Relaxed surfaces of TbNi2Si3 (I4/mmm)

Miller indices refer to the conventional cell with roughly a = 3.9 Å, c = 23.9 Å. A slab's termination, or an adsorbate's site, needn't be the most stable one. Unless it was free, the lattice is the bulk crystal's, which may come from another functional.

A (114) slab (16 Ni, 24 Si and 8 Tb atoms), relaxed in r2SCAN:
48
Lattice="5.4967 0 0 2.7484 13.1415 0 0 0 24.2814" pbc="T T F"
Si 5.498 6.641 7.837
Tb 2.749 7.655 8.238
Ni 5.498 1.107 8.283
Si 3.951 10.372 8.29
Si 7.045 10.372 8.293
Ni 5.498 8.786 8.541
Ni 1.301 4.984 8.578
Ni 4.197 4.984 8.578
Tb 2.749 2.279 8.681
Si 4.243 12.67 8.739
Si 6.752 12.67 8.74
Si 5.497 3.208 9.092
Si 2.749 5.447 10.243
Si 4.236 9.15 10.492
Si 6.757 9.149 10.494
Ni 5.496 12.993 10.641
Tb 5.497 6.45 10.757
Ni 1.372 3.703 10.928
Ni 4.125 3.703 10.928
Tb 5.497 0.996 11.077
Ni 2.749 7.601 11.215
Si 4.065 11.397 11.215
Si 6.929 11.398 11.213
Si 2.748 1.964 11.581
Si 5.497 4.28 12.701
Si 4.064 7.988 13.069
Si 6.928 7.988 13.067
Ni 2.748 11.785 13.067
Tb 2.748 5.248 13.205
Ni 1.376 2.541 13.353
Ni 4.12 2.541 13.354
Tb 5.497 12.936 13.524
Ni 5.497 6.392 13.641
Si 4.236 10.237 13.787
Si 6.757 10.236 13.789
Si 5.496 0.798 14.039
Si 2.748 3.036 15.189
Si 4.241 6.716 15.541
Si 6.751 6.716 15.543
Tb 5.496 3.965 15.6
Ni 1.447 1.26 15.704
Ni 4.048 1.26 15.704
Ni 5.495 10.599 15.74
Ni 2.748 5.137 15.999
Si 3.948 9.013 15.989
Si 7.043 9.014 15.992
Tb 2.747 11.731 16.044
Si 5.496 12.745 16.444

A (114) slab with H added as an adsorbate (1 H, 32 Ni, 48 Si and 16 Tb atoms), relaxed in r2SCAN with the first 48 atoms held:
97
Lattice="10.9934 0 0 2.7484 13.1415 0 0 0 24.2814" pbc="T T F"
Si 5.498 6.641 6.587
Si 10.994 6.641 6.587
Ni 5.498 1.107 7.033
Ni 10.994 1.107 7.033
Tb 2.749 7.655 6.988
Tb 8.246 7.655 6.988
Si 3.951 10.372 7.04
Si 7.045 10.372 7.043
Si 9.447 10.372 7.04
Si 12.542 10.372 7.043
Ni 1.301 4.984 7.328
Ni 4.197 4.984 7.328
Ni 6.798 4.984 7.328
Ni 9.694 4.984 7.328
Ni 5.498 8.786 7.291
Ni 10.995 8.786 7.291
Tb 2.749 2.279 7.431
Tb 8.246 2.279 7.431
Si 4.243 12.67 7.489
Si 6.752 12.67 7.49
Si 9.739 12.67 7.489
Si 12.249 12.67 7.49
Si 5.497 3.208 7.842
Si 10.994 3.208 7.842
Si 2.749 5.447 8.993
Si 8.245 5.447 8.993
Si 4.236 9.15 9.242
Si 6.757 9.149 9.244
Si 9.733 9.15 9.242
Si 12.254 9.149 9.244
Ni 5.496 12.993 9.391
Ni 10.993 12.993 9.391
Tb 5.497 6.45 9.507
Tb 10.993 6.45 9.507
Ni 1.372 3.703 9.678
Ni 4.125 3.703 9.678
Ni 6.869 3.703 9.678
Ni 9.622 3.703 9.678
Tb 5.497 0.996 9.827
Tb 10.994 0.996 9.827
Ni 2.749 7.601 9.965
Ni 8.246 7.601 9.965
Si 4.065 11.397 9.965
Si 6.929 11.398 9.963
Si 9.562 11.397 9.965
Si 12.426 11.398 9.963
Si 2.748 1.964 10.331
Si 8.245 1.964 10.331
Si 5.497 4.283 11.456
Si 10.994 4.281 11.452
Si 4.065 7.994 11.815
Si 6.928 7.989 11.813
Si 9.562 7.985 11.816
Si 12.425 7.992 11.815
Ni 2.748 11.787 11.812
Ni 8.246 11.771 11.804
Tb 2.751 5.24 11.959
Tb 8.244 5.24 11.959
Ni 1.384 2.545 12.106
Ni 4.133 2.529 12.106
Ni 6.861 2.529 12.105
Ni 9.612 2.545 12.106
Tb 5.502 12.946 12.283
Tb 10.988 12.946 12.283
Ni 5.495 6.4 12.388
Ni 10.996 6.395 12.388
Si 4.238 10.241 12.536
Si 6.762 10.234 12.536
Si 9.73 10.234 12.534
Si 12.253 10.241 12.534
Si 5.497 0.766 12.751
Si 10.995 0.804 12.803
Si 2.777 3.032 13.944
Si 8.218 3.032 13.943
Tb 10.992 3.951 14.349
Si 4.233 6.729 14.284
Si 6.758 6.726 14.285
Si 9.74 6.718 14.287
Si 12.247 6.721 14.292
Ni 1.482 1.272 14.443
Ni 9.514 1.271 14.441
Tb 5.497 4.009 14.389
Ni 4.146 1.283 14.535
Ni 6.85 1.283 14.535
Ni 5.501 10.605 14.484
Ni 10.991 10.606 14.483
Ni 2.745 5.144 14.741
Ni 8.249 5.143 14.741
Si 3.949 9.024 14.741
Si 7.045 9.018 14.741
Si 9.451 9.015 14.735
Si 12.537 9.019 14.738
Tb 2.747 11.739 14.783
Tb 8.247 11.731 14.804
Si 5.52 12.758 15.161
Si 10.973 12.758 15.162
H 5.497 1.849 15.358

A (114) slab with H added as an adsorbate (1 H, 32 Ni, 48 Si and 16 Tb atoms), relaxed in r2SCAN with the first 48 atoms held:
97
Lattice="10.9934 0 0 2.7484 13.1415 0 0 0 24.2814" pbc="T T F"
Si 5.498 6.641 6.587
Si 10.994 6.641 6.587
Ni 5.498 1.107 7.033
Ni 10.994 1.107 7.033
Tb 2.749 7.655 6.988
Tb 8.246 7.655 6.988
Si 3.951 10.372 7.04
Si 7.045 10.372 7.043
Si 9.447 10.372 7.04
Si 12.542 10.372 7.043
Ni 1.301 4.984 7.328
Ni 4.197 4.984 7.328
Ni 6.798 4.984 7.328
Ni 9.694 4.984 7.328
Ni 5.498 8.786 7.291
Ni 10.995 8.786 7.291
Tb 2.749 2.279 7.431
Tb 8.246 2.279 7.431
Si 4.243 12.67 7.489
Si 6.752 12.67 7.49
Si 9.739 12.67 7.489
Si 12.249 12.67 7.49
Si 5.497 3.208 7.842
Si 10.994 3.208 7.842
Si 2.749 5.447 8.993
Si 8.245 5.447 8.993
Si 4.236 9.15 9.242
Si 6.757 9.149 9.244
Si 9.733 9.15 9.242
Si 12.254 9.149 9.244
Ni 5.496 12.993 9.391
Ni 10.993 12.993 9.391
Tb 5.497 6.45 9.507
Tb 10.993 6.45 9.507
Ni 1.372 3.703 9.678
Ni 4.125 3.703 9.678
Ni 6.869 3.703 9.678
Ni 9.622 3.703 9.678
Tb 5.497 0.996 9.827
Tb 10.994 0.996 9.827
Ni 2.749 7.601 9.965
Ni 8.246 7.601 9.965
Si 4.065 11.397 9.965
Si 6.929 11.398 9.963
Si 9.562 11.397 9.965
Si 12.426 11.398 9.963
Si 2.748 1.964 10.331
Si 8.245 1.964 10.331
Si 5.496 4.285 11.46
Si 10.993 4.286 11.455
Si 4.062 7.999 11.81
Si 6.931 7.987 11.825
Si 9.568 7.985 11.815
Si 12.433 7.981 11.818
Ni 2.75 11.78 11.812
Ni 8.251 11.777 11.811
Tb 2.742 5.25 11.921
Tb 8.242 5.245 11.956
Ni 1.362 2.538 12.086
Ni 4.125 2.544 12.109
Ni 6.867 2.54 12.103
Ni 9.612 2.542 12.108
Tb 5.494 12.936 12.272
Tb 10.995 12.933 12.276
Ni 5.488 6.391 12.393
Ni 10.999 6.392 12.41
Si 6.764 10.235 12.544
Si 9.735 10.23 12.546
Si 12.26 10.232 12.546
Si 4.233 10.234 12.553
Si 5.498 0.787 12.775
Si 10.99 0.792 12.783
Si 2.727 3.049 13.906
Si 8.242 3.042 13.943
Si 4.192 6.792 14.215
Si 6.755 6.736 14.276
Si 9.756 6.703 14.311
Si 12.307 6.687 14.288
Ni 1.446 1.271 14.44
Ni 4.043 1.268 14.42
Ni 6.937 1.264 14.443
Ni 9.545 1.263 14.448
Tb 5.471 3.999 14.421
Tb 11.001 3.977 14.36
Ni 5.509 10.616 14.493
Ni 10.999 10.592 14.496
Ni 8.235 5.146 14.746
Si 12.551 9.005 14.747
Si 7.05 9.023 14.754
Si 9.454 9.007 14.751
Si 3.956 9.054 14.778
Tb 2.749 11.744 14.802
Tb 8.248 11.739 14.801
Ni 2.856 5.132 14.882
Si 10.993 12.749 15.188
Si 5.499 12.767 15.197
H 3.851 4.56 15.901

A (114) slab with H added as an adsorbate (1 H, 32 Ni, 48 Si and 16 Tb atoms), relaxed in r2SCAN with the first 48 atoms held:
97
Lattice="10.9934 0 0 2.7484 13.1415 0 0 0 24.2814" pbc="T T F"
Si 5.498 6.641 6.587
Si 10.994 6.641 6.587
Ni 5.498 1.107 7.033
Ni 10.994 1.107 7.033
Tb 2.749 7.655 6.988
Tb 8.246 7.655 6.988
Si 3.951 10.372 7.04
Si 7.045 10.372 7.043
Si 9.447 10.372 7.04
Si 12.542 10.372 7.043
Ni 1.301 4.984 7.328
Ni 4.197 4.984 7.328
Ni 6.798 4.984 7.328
Ni 9.694 4.984 7.328
Ni 5.498 8.786 7.291
Ni 10.995 8.786 7.291
Tb 2.749 2.279 7.431
Tb 8.246 2.279 7.431
Si 4.243 12.67 7.489
Si 6.752 12.67 7.49
Si 9.739 12.67 7.489
Si 12.249 12.67 7.49
Si 5.497 3.208 7.842
Si 10.994 3.208 7.842
Si 2.749 5.447 8.993
Si 8.245 5.447 8.993
Si 4.236 9.15 9.242
Si 6.757 9.149 9.244
Si 9.733 9.15 9.242
Si 12.254 9.149 9.244
Ni 5.496 12.993 9.391
Ni 10.993 12.993 9.391
Tb 5.497 6.45 9.507
Tb 10.993 6.45 9.507
Ni 1.372 3.703 9.678
Ni 4.125 3.703 9.678
Ni 6.869 3.703 9.678
Ni 9.622 3.703 9.678
Tb 5.497 0.996 9.827
Tb 10.994 0.996 9.827
Ni 2.749 7.601 9.965
Ni 8.246 7.601 9.965
Si 4.065 11.397 9.965
Si 6.929 11.398 9.963
Si 9.562 11.397 9.965
Si 12.426 11.398 9.963
Si 2.748 1.964 10.331
Si 8.245 1.964 10.331
Si 5.499 4.289 11.452
Si 10.992 4.288 11.452
Si 4.072 7.994 11.807
Si 6.921 7.995 11.807
Si 9.567 7.994 11.81
Si 12.421 7.995 11.81
Ni 2.754 11.791 11.812
Ni 8.24 11.792 11.813
Tb 2.75 5.247 11.952
Tb 8.244 5.25 11.954
Ni 6.877 2.547 12.101
Ni 9.614 2.546 12.102
Ni 1.371 2.554 12.093
Ni 4.126 2.554 12.094
Tb 10.993 12.943 12.271
Ni 5.496 6.399 12.394
Ni 10.995 6.397 12.395
Tb 5.496 12.942 12.352
Si 4.228 10.232 12.541
Si 6.765 10.232 12.539
Si 9.73 10.24 12.529
Si 12.259 10.241 12.53
Si 5.501 0.812 12.782
Si 10.991 0.81 12.781
Si 2.75 3.039 13.935
Si 8.246 3.043 13.946
Tb 5.49 3.965 14.349
Tb 11 3.964 14.349
Si 4.231 6.727 14.287
Si 6.753 6.727 14.292
Si 9.732 6.721 14.283
Si 12.264 6.721 14.287
Ni 1.461 1.253 14.432
Ni 4.038 1.252 14.433
Ni 6.946 1.262 14.45
Ni 9.545 1.262 14.449
Ni 5.498 10.617 14.467
Ni 10.995 10.598 14.477
Si 9.441 9.017 14.73
Si 12.549 9.017 14.728
Ni 2.752 5.136 14.755
Ni 8.243 5.145 14.752
Si 3.974 9.034 14.764
Si 7.022 9.032 14.763
Tb 2.743 11.737 14.781
Tb 8.252 11.735 14.779
Si 10.995 12.744 15.181
Si 5.497 12.768 15.397
H 5.493 12.741 16.91

A (114) slab with CO added as an adsorbate (1 C, 32 Ni, 1 O, 48 Si and 16 Tb atoms), relaxed in r2SCAN with the first 48 atoms held:
98
Lattice="10.9934 0 0 2.7484 13.1415 0 0 0 24.2814" pbc="T T F"
Si 5.498 6.641 6.587
Si 10.994 6.641 6.587
Ni 5.498 1.107 7.033
Ni 10.994 1.107 7.033
Tb 2.749 7.655 6.988
Tb 8.246 7.655 6.988
Si 3.951 10.372 7.04
Si 7.045 10.372 7.043
Si 9.447 10.372 7.04
Si 12.542 10.372 7.043
Ni 1.301 4.984 7.328
Ni 4.197 4.984 7.328
Ni 6.798 4.984 7.328
Ni 9.694 4.984 7.328
Ni 5.498 8.786 7.291
Ni 10.995 8.786 7.291
Tb 2.749 2.279 7.431
Tb 8.246 2.279 7.431
Si 4.243 12.67 7.489
Si 6.752 12.67 7.49
Si 9.739 12.67 7.489
Si 12.249 12.67 7.49
Si 5.497 3.208 7.842
Si 10.994 3.208 7.842
Si 2.749 5.447 8.993
Si 8.245 5.447 8.993
Si 4.236 9.15 9.242
Si 6.757 9.149 9.244
Si 9.733 9.15 9.242
Si 12.254 9.149 9.244
Ni 5.496 12.993 9.391
Ni 10.993 12.993 9.391
Tb 5.497 6.45 9.507
Tb 10.993 6.45 9.507
Ni 1.372 3.703 9.678
Ni 4.125 3.703 9.678
Ni 6.869 3.703 9.678
Ni 9.622 3.703 9.678
Tb 5.497 0.996 9.827
Tb 10.994 0.996 9.827
Ni 2.749 7.601 9.965
Ni 8.246 7.601 9.965
Si 4.065 11.397 9.965
Si 6.929 11.398 9.963
Si 9.562 11.397 9.965
Si 12.426 11.398 9.963
Si 2.748 1.964 10.331
Si 8.245 1.964 10.331
Si 5.491 4.287 11.462
Si 10.999 4.286 11.462
Si 4.05 7.984 11.826
Si 6.929 7.99 11.824
Si 9.562 7.988 11.825
Si 12.442 7.983 11.828
Ni 2.748 11.78 11.812
Ni 8.247 11.782 11.81
Tb 2.75 5.265 11.96
Tb 8.246 5.251 11.953
Ni 1.37 2.543 12.093
Ni 4.128 2.543 12.093
Ni 6.88 2.549 12.106
Ni 9.611 2.548 12.107
Tb 5.496 12.937 12.27
Tb 10.995 12.936 12.276
Ni 5.496 6.395 12.397
Ni 10.997 6.392 12.397
Si 6.759 10.237 12.548
Si 9.733 10.236 12.544
Si 4.228 10.231 12.558
Si 12.261 10.232 12.552
Si 5.499 0.797 12.778
Si 10.992 0.796 12.78
Si 2.75 3.079 13.906
Si 8.247 3.057 13.947
Si 4.184 6.737 14.25
Si 6.756 6.736 14.28
Si 9.733 6.735 14.277
Si 12.306 6.736 14.253
Ni 1.46 1.281 14.422
Ni 4.039 1.281 14.42
Ni 6.943 1.277 14.442
Ni 9.55 1.277 14.444
Tb 5.472 3.993 14.38
Tb 11.017 3.992 14.38
Ni 5.499 10.614 14.501
Ni 10.994 10.612 14.496
Ni 8.244 5.158 14.757
Si 3.953 9.031 14.777
Si 7.043 9.029 14.756
Si 9.448 9.028 14.75
Si 12.542 9.031 14.771
Tb 2.752 11.752 14.803
Tb 8.244 11.753 14.798
Ni 2.749 5.141 14.954
Si 5.499 12.773 15.19
Si 10.995 12.766 15.188
C 2.754 4.937 16.688
O 2.755 4.797 17.831

A (114) slab with CO added as an adsorbate (1 C, 32 Ni, 1 O, 48 Si and 16 Tb atoms), relaxed in r2SCAN with the first 48 atoms held:
98
Lattice="10.9934 0 0 2.7484 13.1415 0 0 0 24.2814" pbc="T T F"
Si 5.498 6.641 6.587
Si 10.994 6.641 6.587
Ni 5.498 1.107 7.033
Ni 10.994 1.107 7.033
Tb 2.749 7.655 6.988
Tb 8.246 7.655 6.988
Si 3.951 10.372 7.04
Si 7.045 10.372 7.043
Si 9.447 10.372 7.04
Si 12.542 10.372 7.043
Ni 1.301 4.984 7.328
Ni 4.197 4.984 7.328
Ni 6.798 4.984 7.328
Ni 9.694 4.984 7.328
Ni 5.498 8.786 7.291
Ni 10.995 8.786 7.291
Tb 2.749 2.279 7.431
Tb 8.246 2.279 7.431
Si 4.243 12.67 7.489
Si 6.752 12.67 7.49
Si 9.739 12.67 7.489
Si 12.249 12.67 7.49
Si 5.497 3.208 7.842
Si 10.994 3.208 7.842
Si 2.749 5.447 8.993
Si 8.245 5.447 8.993
Si 4.236 9.15 9.242
Si 6.757 9.149 9.244
Si 9.733 9.15 9.242
Si 12.254 9.149 9.244
Ni 5.496 12.993 9.391
Ni 10.993 12.993 9.391
Tb 5.497 6.45 9.507
Tb 10.993 6.45 9.507
Ni 1.372 3.703 9.678
Ni 4.125 3.703 9.678
Ni 6.869 3.703 9.678
Ni 9.622 3.703 9.678
Tb 5.497 0.996 9.827
Tb 10.994 0.996 9.827
Ni 2.749 7.601 9.965
Ni 8.246 7.601 9.965
Si 4.065 11.397 9.965
Si 6.929 11.398 9.963
Si 9.562 11.397 9.965
Si 12.426 11.398 9.963
Si 2.748 1.964 10.331
Si 8.245 1.964 10.331
Si 5.489 4.283 11.473
Si 10.999 4.288 11.462
Si 4.055 7.991 11.817
Si 6.93 7.994 11.819
Si 9.563 7.986 11.828
Si 12.441 7.984 11.826
Ni 2.747 11.783 11.812
Ni 8.247 11.779 11.807
Tb 2.747 5.267 11.956
Tb 8.246 5.251 11.954
Ni 1.37 2.546 12.09
Ni 4.127 2.545 12.099
Ni 6.878 2.547 12.104
Ni 9.611 2.55 12.106
Tb 5.493 12.935 12.266
Tb 10.996 12.934 12.275
Ni 5.502 6.393 12.389
Ni 11.003 6.395 12.402
Si 9.734 10.236 12.541
Si 4.228 10.234 12.558
Si 6.76 10.239 12.552
Si 12.263 10.233 12.555
Si 5.498 0.792 12.77
Si 10.993 0.8 12.781
Si 2.746 3.086 13.899
Si 8.244 3.058 13.943
Si 4.172 6.78 14.194
Si 6.749 6.744 14.274
Si 9.73 6.737 14.277
Si 12.281 6.731 14.29
Ni 1.461 1.289 14.421
Ni 4.034 1.277 14.403
Ni 6.943 1.274 14.431
Ni 9.544 1.277 14.442
Tb 11.011 3.989 14.379
Tb 5.484 3.983 14.472
Ni 5.496 10.617 14.503
Ni 10.99 10.613 14.496
Si 9.443 9.029 14.748
Ni 8.237 5.162 14.75
Si 3.943 9.048 14.782
Si 7.04 9.034 14.761
Si 12.536 9.033 14.772
Tb 2.748 11.762 14.801
Tb 8.242 11.756 14.797
Ni 2.784 5.164 14.923
Si 5.497 12.777 15.187
Si 10.991 12.765 15.186
C 3.658 4.67 16.339
O 4.592 4.206 16.897

A (114) slab with CO added as an adsorbate (1 C, 32 Ni, 1 O, 48 Si and 16 Tb atoms), relaxed in r2SCAN with the first 48 atoms held:
98
Lattice="10.9934 0 0 2.7484 13.1415 0 0 0 24.2814" pbc="T T F"
Si 5.498 6.641 6.587
Si 10.994 6.641 6.587
Ni 5.498 1.107 7.033
Ni 10.994 1.107 7.033
Tb 2.749 7.655 6.988
Tb 8.246 7.655 6.988
Si 3.951 10.372 7.04
Si 7.045 10.372 7.043
Si 9.447 10.372 7.04
Si 12.542 10.372 7.043
Ni 1.301 4.984 7.328
Ni 4.197 4.984 7.328
Ni 6.798 4.984 7.328
Ni 9.694 4.984 7.328
Ni 5.498 8.786 7.291
Ni 10.995 8.786 7.291
Tb 2.749 2.279 7.431
Tb 8.246 2.279 7.431
Si 4.243 12.67 7.489
Si 6.752 12.67 7.49
Si 9.739 12.67 7.489
Si 12.249 12.67 7.49
Si 5.497 3.208 7.842
Si 10.994 3.208 7.842
Si 2.749 5.447 8.993
Si 8.245 5.447 8.993
Si 4.236 9.15 9.242
Si 6.757 9.149 9.244
Si 9.733 9.15 9.242
Si 12.254 9.149 9.244
Ni 5.496 12.993 9.391
Ni 10.993 12.993 9.391
Tb 5.497 6.45 9.507
Tb 10.993 6.45 9.507
Ni 1.372 3.703 9.678
Ni 4.125 3.703 9.678
Ni 6.869 3.703 9.678
Ni 9.622 3.703 9.678
Tb 5.497 0.996 9.827
Tb 10.994 0.996 9.827
Ni 2.749 7.601 9.965
Ni 8.246 7.601 9.965
Si 4.065 11.397 9.965
Si 6.929 11.398 9.963
Si 9.562 11.397 9.965
Si 12.426 11.398 9.963
Si 2.748 1.964 10.331
Si 8.245 1.964 10.331
Si 5.498 4.278 11.454
Si 10.993 4.277 11.465
Si 4.065 7.983 11.816
Si 6.931 7.993 11.817
Si 9.561 7.998 11.813
Si 12.424 7.989 11.813
Ni 2.749 11.761 11.794
Ni 8.246 11.796 11.811
Tb 2.745 5.24 11.96
Tb 8.25 5.242 11.96
Ni 1.363 2.516 12.117
Ni 4.105 2.549 12.115
Ni 6.892 2.549 12.115
Ni 9.631 2.516 12.117
Tb 5.494 12.939 12.27
Tb 10.995 12.938 12.27
Ni 5.501 6.394 12.386
Ni 10.99 6.402 12.389
Si 4.233 10.233 12.529
Si 6.761 10.245 12.534
Si 9.728 10.244 12.541
Si 12.258 10.234 12.532
Si 10.994 0.74 12.714
Si 5.498 0.819 12.821
Si 2.701 3.056 13.961
Si 8.296 3.057 13.963
Tb 5.497 3.959 14.344
Si 4.243 6.735 14.278
Si 6.755 6.743 14.284
Si 9.711 6.764 14.267
Si 12.269 6.756 14.269
Ni 3.986 1.286 14.436
Ni 7.011 1.288 14.436
Tb 10.993 4.082 14.404
Ni 5.495 10.62 14.475
Ni 10.999 10.619 14.481
Ni 1.295 1.302 14.562
Ni 9.702 1.301 14.562
Ni 2.755 5.169 14.739
Ni 8.238 5.171 14.736
Si 3.959 9.026 14.737
Si 7.04 9.038 14.745
Si 12.543 9.035 14.748
Si 9.442 9.048 14.757
Tb 2.752 11.716 14.786
Tb 8.243 11.757 14.783
Si 11.025 12.768 15.15
Si 5.469 12.768 15.151
C 10.993 1.771 15.86
O 10.996 2.041 17.011
